Relaxed structures from a DFT study of the step O-H* + MoF6 → O-MoF5* + HF on hydroxylated α-Al2O3(0001), with 15.3 bridging OH per nm²

They can include metastable forms, forms that only their symmetry keeps from distorting, and reference structures, such as a clean host or a free molecule. Many lattices were held, and may come from another functional. Learned potentials proposed many of the starting structures, and made any amorphous part.

A slab (49 Al, 5 F, 20 H, 1 Mo and 84 O atoms), relaxed in r2SCAN+rVV10 with the first 35 atoms held:
159
Lattice="12.5758 0 0 -6.2879 10.891 0 0 0 21" pbc="T T F"
Al 0.001 0 4.75
Al 8.085 1.556 4.75
Al 3.594 3.112 4.75
Al -0.897 4.668 4.75
Al 7.187 6.224 4.75
Al 2.696 7.78 4.75
Al -1.796 9.335 4.75
O 11.002 0.59 4.887
O 1.299 1.069 4.887
O 3.871 1.453 4.887
O 6.511 2.146 4.887
O 9.383 2.625 4.887
O -0.621 3.009 4.887
O 2.019 3.702 4.887
O 4.892 4.181 4.887
O 7.464 4.565 4.887
O -2.472 5.258 4.887
O 0.401 5.737 4.887
O 2.972 6.121 4.887
O 5.612 6.814 4.887
O -4.091 7.293 4.887
O -1.519 7.677 4.887
O 1.121 8.369 4.887
O 3.994 8.848 4.887
O 6.565 9.233 4.887
O -3.37 9.925 4.887
O -0.498 10.404 4.887
O 2.074 10.788 4.887
Al 5.39 1.038 5.752
Al 0.899 2.594 5.752
Al 8.984 4.149 5.752
Al 4.492 5.705 5.752
Al 0.001 7.261 5.752
Al -4.49 8.817 5.752
Al 3.594 10.373 5.752
Al 2.695 0.517 6.032
Al 10.779 2.072 6.03
Al 6.292 3.63 6.03
Al 1.798 5.188 6.027
Al -2.696 6.743 6.025
Al 5.391 8.3 6.032
Al 0.901 9.856 6.027
O 4.278 0.071 7.03
O 6.788 0.559 7.026
O 9.6 0.931 7.026
O -0.212 1.624 7.03
O 2.296 2.125 7.043
O 5.112 2.494 7.036
O 7.87 3.175 7.03
O 10.379 3.666 7.022
O 0.622 4.046 7.04
O 3.379 4.726 7.036
O 5.885 5.217 7.035
O 8.697 5.596 7.024
O -1.121 6.293 7.016
O 1.399 6.781 7.025
O 4.206 7.149 7.029
O 6.972 7.845 7.025
O -3.092 8.34 7.022
O -0.284 8.714 7.026
O 2.478 9.402 7.024
O 4.993 9.894 7.025
O -4.772 10.27 7.025
Al 8.091 1.549 7.905
Al 3.606 3.109 7.901
Al -0.915 4.667 7.886
Al 7.189 6.223 7.9
Al 2.696 7.786 7.902
Al -1.801 9.339 7.901
Al -6.284 10.888 7.908
Al -0.012 7.289 8.336
Al 5.401 1.031 8.364
Al 0.894 2.586 8.366
Al 8.971 4.141 8.36
Al 4.5 5.705 8.361
Al -4.491 8.816 8.357
Al 3.598 10.369 8.362
O 8.365 0.114 9.208
O 11.193 0.477 9.211
O 1.118 0.962 9.213
O 3.867 1.675 9.204
O 6.701 2.034 9.213
O 9.201 2.513 9.213
O -0.621 3.236 9.209
O 7.458 4.785 9.212
O -2.297 5.136 9.209
O 0.162 5.646 9.164
O 2.966 6.3 9.21
O 5.81 6.699 9.203
O 8.312 7.179 9.196
O -1.521 7.9 9.203
O 1.319 8.233 9.21
O 3.812 8.728 9.195
O 6.571 9.461 9.202
O -3.178 9.809 9.207
O -0.671 10.289 9.213
O 2.226 3.624 9.273
O 4.68 4.088 9.275
Al 1.684 5.224 9.998
Al 2.697 0.494 10.147
Al 10.782 2.063 10.143
Al -2.692 6.738 10.131
Al 5.414 8.304 10.144
Al 0.928 9.827 10.139
Al 6.305 3.635 10.157
Al 12.555 0.012 10.488
Al 8.065 1.568 10.475
Al 3.607 3.067 10.474
Al -0.942 4.673 10.463
Al 7.188 6.249 10.465
Al 2.746 7.767 10.485
Al -1.799 9.347 10.466
O 9.608 1.1 11.312
O 2.436 1.986 11.31
O 5.15 2.628 11.296
O 0.65 4.241 11.273
O 6.023 5.147 11.341
O 8.72 5.757 11.304
O 1.68 6.555 11.295
O 4.283 7.382 11.318
O 6.807 7.777 11.339
O -2.937 8.219 11.336
O -0.259 8.84 11.313
O 5.122 9.78 11.324
O -4.761 10.43 11.31
O 6.951 0.417 11.354
H 4.823 0.59 11.41
O -0.419 1.544 11.368
H 0.34 2.153 11.389
O 7.661 3.096 11.371
O -2.038 3.55 11.363
H 8.414 3.71 11.419
O -1.31 6.206 11.353
H -0.601 6.87 11.362
H 7.559 8.39 11.371
O 2.283 9.28 11.361
H 3.049 9.878 11.424
O -2.211 10.86 11.363
H 4.586 6.479 11.481
O 3.335 4.376 11.966
H 7.328 0.158 12.199
H 9.782 1.312 12.229
H 2.631 1.804 12.234
H 5.37 2.773 12.22
H -1.664 3.27 12.203
H 0.742 4.544 12.182
H 6.293 4.898 12.231
H 8.874 5.989 12.221
H 1.612 6.453 12.245
H -2.602 7.961 12.198
H -0.106 9.122 12.217
H 5.349 9.415 12.184
H -4.583 10.613 12.233
Mo 3.374 4.497 13.721
F 5.133 3.849 13.824
F 1.607 5.181 13.77
F 4.022 6.212 13.827
F 2.742 2.734 13.888
F 3.307 4.465 15.596

A slab (49 Al, 5 F, 20 H, 1 Mo and 84 O atoms), relaxed in rev-vdW-DF2 with the first 35 atoms held:
159
Lattice="12.5758 0 0 -6.2879 10.891 0 0 0 21" pbc="T T F"
Al 0.001 0 4.75
Al 8.085 1.556 4.75
Al 3.594 3.112 4.75
Al -0.897 4.668 4.75
Al 7.187 6.224 4.75
Al 2.696 7.78 4.75
Al -1.796 9.335 4.75
O 11.002 0.59 4.887
O 1.299 1.069 4.887
O 3.871 1.453 4.887
O 6.511 2.146 4.887
O 9.383 2.625 4.887
O -0.621 3.009 4.887
O 2.019 3.702 4.887
O 4.892 4.181 4.887
O 7.464 4.565 4.887
O -2.472 5.258 4.887
O 0.401 5.737 4.887
O 2.972 6.121 4.887
O 5.612 6.814 4.887
O -4.091 7.293 4.887
O -1.519 7.677 4.887
O 1.121 8.369 4.887
O 3.994 8.848 4.887
O 6.565 9.233 4.887
O -3.37 9.925 4.887
O -0.498 10.404 4.887
O 2.074 10.788 4.887
Al 5.39 1.038 5.752
Al 0.899 2.594 5.752
Al 8.984 4.149 5.752
Al 4.492 5.705 5.752
Al 0.001 7.261 5.752
Al -4.49 8.817 5.752
Al 3.594 10.373 5.752
Al 1.798 5.188 6.049
Al -2.696 6.744 6.047
Al 0.901 9.856 6.049
Al 2.694 0.517 6.054
Al 10.779 2.071 6.052
Al 6.292 3.63 6.052
Al 5.391 8.3 6.054
O 6.789 0.557 7.048
O 9.603 0.932 7.048
O 10.379 3.664 7.043
O 8.699 5.597 7.045
O -1.123 6.293 7.037
O 1.4 6.779 7.046
O 4.208 7.15 7.05
O 6.97 7.846 7.046
O -3.091 8.338 7.043
O -0.282 8.716 7.047
O 2.476 9.402 7.046
O 4.994 9.892 7.047
O -4.77 10.271 7.047
O 4.276 0.073 7.053
O -0.215 1.624 7.052
O 2.297 2.122 7.064
O 5.114 2.496 7.058
O 7.867 3.175 7.052
O 0.624 4.046 7.062
O 3.377 4.727 7.058
O 5.886 5.215 7.057
Al 8.091 1.549 7.936
Al 3.606 3.109 7.931
Al -0.916 4.667 7.916
Al 7.19 6.223 7.93
Al 2.696 7.785 7.933
Al -1.801 9.34 7.931
Al -6.284 10.888 7.94
Al 5.401 1.031 8.397
Al 0.893 2.585 8.398
Al 8.97 4.14 8.393
Al 4.501 5.707 8.393
Al -0.012 7.289 8.367
Al -4.491 8.817 8.389
Al 3.598 10.367 8.395
O 3.866 1.675 9.248
O 0.162 5.646 9.205
O 5.811 6.703 9.244
O 8.315 7.179 9.239
O -1.522 7.899 9.245
O 3.816 8.726 9.239
O 6.57 9.46 9.247
O 8.363 0.113 9.252
O 11.192 0.478 9.257
O 1.12 0.962 9.257
O 6.699 2.037 9.257
O 9.203 2.513 9.257
O -0.623 3.235 9.253
O 2.224 3.623 9.314
O 4.68 4.091 9.323
O 7.456 4.784 9.256
O -2.299 5.138 9.253
O 2.967 6.299 9.253
O 1.319 8.232 9.255
O -3.178 9.812 9.251
O -0.666 10.288 9.257
Al 1.684 5.223 10.049
Al 2.698 0.495 10.201
Al 10.782 2.062 10.198
Al 6.304 3.636 10.211
Al -2.69 6.738 10.184
Al 5.414 8.303 10.202
Al 0.931 9.825 10.192
Al 8.062 1.569 10.535
Al 3.604 3.071 10.534
Al -0.943 4.674 10.523
Al 7.189 6.252 10.523
Al 2.75 7.765 10.547
Al -1.798 9.348 10.525
Al 12.555 0.012 10.55
O 0.655 4.226 11.338
O 6.935 0.418 11.422
O 9.609 1.086 11.38
O -0.411 1.553 11.438
O 2.42 1.992 11.375
O 5.15 2.62 11.366
O 7.665 3.105 11.44
O -2.049 3.551 11.434
O 6.006 5.153 11.408
O 8.723 5.74 11.37
O -1.304 6.214 11.423
O 1.667 6.555 11.36
H -0.586 6.887 11.431
O 4.288 7.365 11.389
O 6.816 7.785 11.409
O -2.947 8.221 11.405
H 7.579 8.405 11.439
O -0.254 8.822 11.379
O 2.289 9.285 11.432
O 5.109 9.781 11.395
O -4.756 10.417 11.379
O -2.204 10.867 11.434
H 4.84 0.604 11.48
H 0.358 2.168 11.452
H 8.427 3.727 11.487
H 4.604 6.45 11.534
H 3.067 9.889 11.493
O 3.34 4.373 12.074
H 7.323 0.153 12.273
H 9.78 1.318 12.305
H 2.62 1.811 12.311
H 5.367 2.778 12.3
H -1.66 3.263 12.277
H 0.744 4.538 12.256
H 6.287 4.905 12.306
H 8.875 5.987 12.294
H 1.645 6.432 12.321
H -2.599 7.955 12.271
H -0.097 9.11 12.292
H 5.351 9.406 12.259
H -4.579 10.617 12.31
Mo 3.367 4.476 13.842
F 5.131 3.802 13.944
F 1.591 5.183 13.866
F 2.711 2.704 13.983
F 4.037 6.195 13.967
F 3.276 4.431 15.728

A slab (49 Al, 5 F, 20 H, 1 Mo and 84 O atoms), relaxed in PBEsol with the first 35 atoms held:
159
Lattice="12.5758 0 0 -6.2879 10.891 0 0 0 21" pbc="T T F"
Al 0.001 0 4.75
Al 8.085 1.556 4.75
Al 3.594 3.112 4.75
Al -0.897 4.668 4.75
Al 7.187 6.224 4.75
Al 2.696 7.78 4.75
Al -1.796 9.335 4.75
O 11.002 0.59 4.887
O 1.299 1.069 4.887
O 3.871 1.453 4.887
O 6.511 2.146 4.887
O 9.383 2.625 4.887
O -0.621 3.009 4.887
O 2.019 3.702 4.887
O 4.892 4.181 4.887
O 7.464 4.565 4.887
O -2.472 5.258 4.887
O 0.401 5.737 4.887
O 2.972 6.121 4.887
O 5.612 6.814 4.887
O -4.091 7.293 4.887
O -1.519 7.677 4.887
O 1.121 8.369 4.887
O 3.994 8.848 4.887
O 6.565 9.233 4.887
O -3.37 9.925 4.887
O -0.498 10.404 4.887
O 2.074 10.788 4.887
Al 5.39 1.038 5.752
Al 0.899 2.594 5.752
Al 8.984 4.149 5.752
Al 4.492 5.705 5.752
Al 0.001 7.261 5.752
Al -4.49 8.817 5.752
Al 3.594 10.373 5.752
Al 2.694 0.517 6.046
Al 10.779 2.071 6.044
Al 6.292 3.63 6.043
Al 1.798 5.188 6.041
Al -2.696 6.744 6.039
Al 5.391 8.3 6.046
Al 0.901 9.856 6.041
O 4.276 0.073 7.042
O 6.788 0.557 7.038
O 9.603 0.931 7.037
O -0.214 1.625 7.042
O 5.114 2.494 7.048
O 7.867 3.176 7.042
O 10.377 3.664 7.034
O 3.378 4.728 7.047
O 5.884 5.215 7.046
O 8.699 5.596 7.035
O -1.122 6.294 7.027
O 1.399 6.779 7.037
O 4.208 7.149 7.04
O 6.97 7.847 7.036
O -3.092 8.339 7.033
O -0.281 8.715 7.037
O 2.477 9.403 7.037
O 4.992 9.892 7.037
O -4.77 10.27 7.037
O 2.295 2.122 7.054
O 0.624 4.045 7.052
Al 8.091 1.549 7.921
Al 3.605 3.109 7.916
Al -0.916 4.666 7.902
Al 7.189 6.223 7.915
Al 2.697 7.785 7.92
Al -1.8 9.339 7.916
Al -6.284 10.888 7.925
Al 5.4 1.03 8.381
Al 0.893 2.586 8.383
Al 8.969 4.141 8.377
Al 4.5 5.706 8.377
Al -0.011 7.288 8.352
Al -4.491 8.817 8.373
Al 3.598 10.367 8.379
O 8.365 0.115 9.23
O 11.192 0.478 9.236
O 1.118 0.961 9.238
O 3.865 1.674 9.228
O 6.698 2.036 9.238
O 9.2 2.514 9.236
O -0.622 3.238 9.232
O 7.455 4.787 9.235
O -2.299 5.137 9.233
O 0.16 5.646 9.188
O 2.967 6.3 9.233
O 5.811 6.702 9.224
O 8.313 7.18 9.217
O -1.521 7.901 9.224
O 1.321 8.23 9.236
O 3.814 8.726 9.219
O 6.57 9.462 9.226
O -3.178 9.809 9.231
O -0.667 10.287 9.236
O 2.225 3.623 9.293
O 4.679 4.088 9.301
Al 1.684 5.223 10.026
Al 2.697 0.491 10.179
Al 10.781 2.064 10.169
Al 6.303 3.637 10.186
Al -2.692 6.739 10.156
Al 5.414 8.305 10.174
Al 0.932 9.825 10.165
Al 12.552 0.013 10.523
Al 8.061 1.571 10.509
Al 3.604 3.065 10.505
Al -0.944 4.678 10.499
Al 7.188 6.255 10.495
Al 2.752 7.763 10.524
Al -1.798 9.348 10.498
O 2.417 1.988 11.344
O 5.15 2.619 11.338
O 0.653 4.23 11.311
O 8.721 5.74 11.339
O 1.673 6.55 11.336
O -0.255 8.821 11.348
O -4.759 10.412 11.346
O 6.946 0.412 11.397
H 4.837 0.609 11.44
O 9.608 1.091 11.352
O -0.413 1.556 11.407
H 0.363 2.168 11.401
O 7.661 3.109 11.408
O -2.042 3.548 11.409
H 8.424 3.737 11.445
O 6.003 5.157 11.378
O -1.308 6.219 11.392
H -0.59 6.898 11.387
O 4.293 7.367 11.361
O 6.815 7.789 11.377
O -2.944 8.217 11.378
H 7.58 8.413 11.396
O 2.293 9.288 11.4
O 5.109 9.78 11.366
H 3.079 9.889 11.444
O -2.207 10.867 11.402
H 4.624 6.451 11.491
O 3.337 4.357 12.031
H 7.38 0.119 12.217
H -1.608 3.229 12.219
H 0.757 4.557 12.224
H -2.554 7.923 12.218
H 5.37 9.381 12.214
H 9.778 1.354 12.268
H 2.614 1.829 12.286
H 5.356 2.806 12.271
H 6.296 4.894 12.268
H 8.877 6.009 12.256
H 1.673 6.401 12.295
H -0.097 9.132 12.252
H -4.572 10.622 12.272
Mo 3.362 4.455 13.791
F 1.602 5.175 13.804
F 2.704 2.695 13.921
F 5.112 3.777 13.891
F 4.04 6.156 13.935
F 3.254 4.395 15.664
